Relaxed structures: Fm-3m Ag(110) on Pn-3m Cu2O(110)

2 cells of Ag(110) on 1 of Cu2O(110), with [001] along [001]; the film is strained by +3.9% and +3.9% in the plane and −2.3% along its normal. The learned potential PET-MAD placed the film on the substrate, for up to three pairs of terminations. DFT then relaxed up to 6 Å on each side of the interface, with the rest of the substrate held and the rest of the film rigid, and the same atoms of each slab alone.

The interface (Ag16Cu32O16), relaxed in r2SCAN+rVV10:
64
Lattice="4.2398 0 0 0 5.996 0 0 0 48" pbc="T T F"
Cu 1.817 3.002 7.168
O 0.049 3.002 7.821
O 2.245 0.005 7.85
Cu 3.363 1.411 7.979
Cu 3.365 4.595 7.983
Cu 1.143 0.005 9.297
Cu 0.923 2.997 9.484
O 0.05 0.005 10.797
Cu 3.24 1.518 10.84
Cu 3.244 4.486 10.835
O 2.153 3.004 10.864
Cu 1.06 0 12.319
Cu 1.06 2.998 12.319
O 2.12 0 13.818
Cu 3.18 1.499 13.818
O 0 2.998 13.818
Cu 3.18 4.497 13.818
Cu 1.06 0 15.317
Cu 1.06 2.998 15.317
O 0 0 16.816
Cu 3.18 1.499 16.816
O 2.12 2.998 16.816
Cu 3.18 4.497 16.816
Cu 1.06 0 18.315
Cu 1.06 2.998 18.315
O 2.12 0 19.814
Cu 3.18 1.499 19.814
O 0 2.998 19.814
Cu 3.18 4.497 19.814
Cu 1.06 0 21.313
Cu 1.06 2.998 21.313
O 0 0 22.812
Cu 3.18 1.499 22.812
O 2.12 2.998 22.812
Cu 3.18 4.497 22.812
Cu 1.06 0 24.311
Cu 1.06 2.998 24.311
Cu 3.2 1.502 25.776
O 0.021 2.996 25.817
Cu 3.205 4.492 25.773
O 2.153 5.993 25.775
Cu 0.983 5.979 27.19
Cu 1.022 3.014 27.362
O 4.049 0.007 28.587
Cu 2.966 1.503 28.635
Cu 2.997 4.491 28.725
O 1.961 3.005 28.912
Cu 1.06 0.335 30.03
Ag 3.12 2.384 31.133
Ag 3.117 5.384 31.256
Ag 0.997 3.943 32.42
Ag 1.018 0.975 32.525
Ag 3.147 2.515 33.907
Ag 3.143 5.472 33.98
Ag 1.021 1.011 35.325
Ag 1.03 3.977 35.311
Ag 3.142 2.495 36.739
Ag 3.142 5.493 36.739
Ag 1.023 1 38.111
Ag 1.023 3.998 38.111
Ag 3.141 2.495 39.607
Ag 3.141 5.493 39.607
Ag 1.019 0.995 40.838
Ag 1.019 3.993 40.838

The strained slab of Fm-3m Ag(110) alone (Ag16), relaxed in r2SCAN+rVV10:
16
Lattice="4.2398 0 0 0 5.996 0 0 0 23.04" pbc="T T F"
Ag 3.148 2.484 6.71
Ag 3.148 5.482 6.71
Ag 1.03 0.985 7.934
Ag 1.03 3.983 7.934
Ag 3.15 2.483 9.444
Ag 3.15 5.481 9.444
Ag 1.03 0.982 10.802
Ag 1.03 3.98 10.802
Ag 3.151 2.48 12.23
Ag 3.151 5.478 12.23
Ag 1.031 0.985 13.602
Ag 1.031 3.983 13.602
Ag 3.15 2.48 15.098
Ag 3.15 5.478 15.098
Ag 1.027 0.98 16.329
Ag 1.027 3.978 16.329
